Relaxed structures: P6/mmm TaB2(10-12) on P-4m2 InGaSb2(001) [zincblende (100)]

2 cells of TaB2(10-12) on 2 of InGaSb2(001), with [10-1-1] along [110]; the film is strained by +2.0% and +0.1% in the plane and −0.4% along its normal. The learned potential PET-MAD placed the film on the substrate, for up to three pairs of terminations. DFT then relaxed up to 6 Å on each side of the interface, with the rest of the substrate held and the rest of the film rigid, and the same atoms of each slab alone.

The strained slab of P6/mmm TaB2(10-12) alone (32 B and 16 Ta atoms), relaxed in r2SCAN+rVV10:
48
Lattice="4.4447 4.4447 0 -4.4447 4.4447 0 0 0 24" pbc="T T F"
Ta 0.109 4.48 6.881
Ta -2.113 6.702 6.881
B 2.44 4.588 6.988
B 0.218 6.811 6.986
B 1.742 6.112 7.147
B -0.48 8.334 7.147
Ta -0.504 1.643 8.099
Ta -2.727 3.866 8.099
B 1.168 3.316 8.563
B -1.054 5.538 8.563
B -0.489 3.881 9.003
B -2.711 6.104 9.003
Ta 1.192 5.562 9.481
Ta -1.03 7.785 9.481
B -1.578 2.792 9.912
B -3.8 5.015 9.912
B -1.007 1.141 10.36
B -3.23 3.363 10.36
Ta 0.681 2.829 10.854
Ta -1.541 5.051 10.855
B 2.362 4.509 11.306
B 0.139 6.732 11.306
B 0.719 5.089 11.79
B -1.503 7.311 11.79
Ta -2.05 2.32 12.252
Ta -4.272 4.542 12.252
B -0.363 4.008 12.701
B -2.585 6.23 12.701
B 0.207 2.355 13.157
B -2.015 4.577 13.157
Ta 1.879 4.026 13.654
Ta -0.343 6.248 13.654
B -0.884 1.265 14.087
B -3.106 3.487 14.087
B 1.889 6.259 14.549
B -0.334 8.482 14.549
Ta -0.839 3.527 14.97
Ta -3.062 5.75 14.97
B 0.816 5.185 15.651
B -1.406 7.407 15.651
B 1.401 3.547 16.104
B -0.821 5.769 16.104
Ta 3.133 5.281 16.324
Ta 0.911 7.503 16.324
B 0.288 2.435 16.892
B -1.934 4.657 16.892
B -1.38 2.988 17.142
B -3.602 5.21 17.142

The interface (32 B, 8 Ga, 8 In, 16 Sb and 16 Ta atoms), relaxed in r2SCAN+rVV10:
80
Lattice="4.4447 4.4447 0 -4.4447 4.4447 0 0 0 48" pbc="T T F"
In -0.002 0.01 6.525
Sb -0.004 2.684 6.676
Sb -0.002 6.226 6.675
Ga -2.228 2.229 8.221
Ga 2.219 2.226 8.22
Sb 2.245 4.449 9.747
Sb -2.244 4.451 9.748
In 0 0 11.446
In 0 4.445 11.446
Sb 0 2.222 13.153
Sb 0 6.667 13.153
Ga -2.222 2.222 14.64
Ga 2.222 2.222 14.64
Sb -2.222 4.445 16.127
Sb 2.222 4.445 16.127
In 0 0 17.834
In 0 4.445 17.834
Sb 0 2.222 19.541
Sb 0 6.667 19.541
Ga -2.222 2.222 21.028
Ga 2.222 2.222 21.028
Sb -2.222 4.445 22.515
Sb 2.222 4.445 22.515
In 0 0 24.222
In 0 4.445 24.222
Sb 0.034 2.261 25.885
Sb -0.028 6.657 25.961
Ga -2.16 2.189 27.316
Ga 2.168 2.287 27.454
Sb -2.636 4.381 28.807
Sb 2.428 4.58 29.041
In -0.219 5.625 29.762
Ta 0.012 0.07 31.08
Ta -2.277 2.348 31.14
B 1.571 1.693 31.592
B -0.68 3.919 31.611
B -0.026 2.319 31.753
B -2.284 4.529 31.962
Ta 1.569 3.929 32.508
Ta -0.671 6.155 32.544
B 3.263 5.625 32.861
B 1.033 7.838 32.901
B 3.82 3.973 33.319
B 1.606 6.192 33.342
Ta 1.041 1.192 33.879
Ta -1.17 3.414 33.879
B 2.724 2.891 34.298
B 0.515 5.102 34.297
B 1.082 3.454 34.749
B -1.143 5.675 34.771
Ta 2.757 5.134 35.232
Ta 0.532 7.352 35.225
B -0.009 2.367 35.712
B -2.23 4.588 35.704
B 0.568 0.722 36.168
B -1.651 2.942 36.172
Ta 2.246 2.399 36.626
Ta 0.023 4.621 36.626
B 3.933 4.086 37.074
B 1.711 6.309 37.074
B 2.281 4.656 37.531
B 0.058 6.878 37.531
Ta -0.491 1.882 38.028
Ta -2.714 4.104 38.028
B 1.19 3.566 38.461
B -1.032 5.789 38.461
B 1.74 1.893 38.922
B -0.482 4.116 38.922
Ta 3.457 3.606 39.343
Ta 1.234 5.829 39.343
B 0.667 0.819 40.025
B -1.555 3.041 40.025
B -0.97 1.403 40.477
B -3.192 3.626 40.477
Ta 0.762 3.137 40.697
Ta -1.46 5.359 40.697
B 2.362 4.736 41.266
B 0.139 6.958 41.266
B 2.917 3.067 41.515
B 0.694 5.289 41.515

The interface (32 B, 8 Ga, 8 In, 16 Sb and 16 Ta atoms), relaxed in r2SCAN+rVV10:
80
Lattice="4.4447 4.4447 0 -4.4447 4.4447 0 0 0 50.4" pbc="T T F"
Ga 2.224 2.224 7.678
Sb -2.216 4.168 7.685
Sb 2.224 4.727 7.689
In 0.003 0.003 9.471
In 0 4.449 9.474
Sb 0.005 2.225 11.206
Sb -0.005 6.671 11.206
Ga -2.222 2.222 12.674
Ga 2.222 2.222 12.674
Sb -2.222 4.445 14.16
Sb 2.222 4.445 14.16
In 0 0 15.868
In 0 4.445 15.868
Sb 0 2.222 17.575
Sb 0 6.667 17.575
Ga -2.222 2.222 19.062
Ga 2.222 2.222 19.062
Sb -2.222 4.445 20.549
Sb 2.222 4.445 20.549
In 0 0 22.256
In 0 4.445 22.256
Sb 0 2.222 23.964
Sb 0 6.667 23.964
Ga -2.222 2.222 25.45
Ga 2.222 2.222 25.45
Sb -2.142 4.437 26.895
Sb 2.216 4.471 26.968
In 0.09 8.694 28.549
In -0.013 4.511 28.723
Sb 0.099 2.111 30.178
Sb -0.299 6.706 30.553
Ga -2.228 2.275 31.286
B 0.804 2.74 32.279
B -1.527 4.884 32.393
B -0.898 3.346 32.728
B -3.094 5.491 32.708
Ta 0.751 4.958 33.249
Ta -1.456 7.129 33.226
B -1.992 2.186 33.533
B -4.205 4.418 33.536
B 3.054 4.987 33.987
B 0.823 7.242 34.03
Ta 0.264 2.227 34.553
Ta -1.947 4.457 34.651
B 1.959 3.92 34.984
B -0.265 6.144 35.007
B 0.31 4.486 35.483
B -1.928 6.706 35.488
Ta 1.978 6.153 35.983
Ta -0.246 8.384 35.968
B -0.785 3.391 36.424
B -3.019 5.626 36.425
B -0.224 1.739 36.883
B -2.449 3.959 36.902
Ta 1.454 3.42 37.333
Ta -0.768 5.641 37.323
B 3.139 5.103 37.815
B 0.917 7.326 37.815
B 1.495 5.681 38.277
B -0.728 7.903 38.277
Ta -1.267 2.919 38.756
Ta -3.489 5.141 38.756
B 0.42 4.607 39.209
B -1.803 6.829 39.209
B 0.984 2.949 39.661
B -1.238 5.171 39.661
Ta 2.665 4.627 40.115
Ta 0.443 6.849 40.115
B -0.103 1.862 40.595
B -2.325 4.085 40.595
B -1.77 2.417 41.043
B -3.992 4.64 41.043
Ta -0.064 4.123 41.485
Ta -2.286 6.345 41.485
B 1.531 5.717 42.32
B -0.691 7.939 42.32
B 2.167 4.13 42.4
B -0.056 6.353 42.4
Ta -0.625 1.342 42.739
Ta -2.847 3.564 42.739

The strained slab of P6/mmm TaB2(10-12) alone (32 B and 16 Ta atoms), relaxed in r2SCAN+rVV10:
48
Lattice="4.4447 4.4447 0 -4.4447 4.4447 0 0 0 24" pbc="T T F"
B 0.817 2.811 6.807
B -1.406 5.033 6.807
B -0.845 3.372 7.071
B -3.067 5.594 7.071
Ta 0.763 4.98 7.662
Ta -1.459 7.203 7.662
B -1.953 2.264 7.897
B -4.175 4.486 7.897
B 3.078 5.073 8.355
B 0.856 7.295 8.355
Ta 0.284 2.279 9.018
Ta -1.938 4.501 9.018
B 1.994 3.989 9.408
B -0.228 6.211 9.408
B 0.323 4.54 9.874
B -1.899 6.762 9.874
Ta 2 6.217 10.371
Ta -0.222 8.44 10.371
B -0.759 3.458 10.832
B -2.981 5.68 10.832
B -0.196 1.798 11.294
B -2.419 4.02 11.294
Ta 1.487 3.482 11.739
Ta -0.735 5.704 11.739
B 3.168 5.163 12.219
B 0.946 7.385 12.219
B 1.524 5.74 12.68
B -0.699 7.963 12.68
Ta -1.238 2.978 13.159
Ta -3.46 5.201 13.159
B 0.448 4.666 13.613
B -1.774 6.889 13.613
B 1.013 3.008 14.064
B -1.21 5.231 14.064
Ta 2.694 4.686 14.518
Ta 0.472 6.909 14.518
B -0.074 1.922 14.999
B -2.297 4.144 14.999
B -1.741 2.477 15.446
B -3.964 4.699 15.446
Ta -0.035 4.183 15.888
Ta -2.258 6.405 15.888
B 1.56 5.777 16.723
B -0.662 7.999 16.723
B 2.195 4.19 16.803
B -0.027 6.412 16.803
Ta -0.596 1.402 17.143
Ta -2.819 3.624 17.143
